Relaxed structures from a DFT study of gaseous RhMe(CO)4; name: tetracarbonyl(methyl)rhodium

They can include metastable forms and fragments. An ion may have rearranged or come apart. Learned potentials proposed many of the starting structures.

The cation of RhMe(CO)4 (5 C, 3 H, 4 O and 1 Rh atoms, charge +1, doublet), relaxed in ωB97X-D3(BJ):
13
pbc="F F F"
Rh -0.147 -0.218 0.416
C 0.61 -0.444 -1.525
H 1.585 0.046 -1.642
H 0.722 -1.53 -1.669
H -0.077 -0.041 -2.281
C -1.925 -0.554 -0.444
O -2.912 -0.711 -0.957
C 1.772 -0.349 0.977
O 2.857 -0.389 1.26
C -0.165 1.814 0.167
O -0.14 2.914 -0.059
C -0.89 -0.257 2.355
O -1.29 -0.281 3.403

The anion of RhMe(CO)4 (5 C, 3 H, 4 O and 1 Rh atoms, charge -1, doublet), relaxed in ωB97X-D3(BJ):
13
pbc="F F F"
Rh -0.275 0.007 0.397
C 0.641 -0.212 -1.577
H 1.652 0.229 -1.588
H 0.73 -1.276 -1.854
H 0.039 0.294 -2.349
C -1.804 -0.904 -0.384
O -2.604 -1.45 -1.007
C 1.194 -1.006 1.098
O 2.132 -1.598 1.413
C -0.067 1.901 0.191
O 0.133 3.016 -0.023
C -1.117 0.254 2.36
O -0.653 0.745 3.324
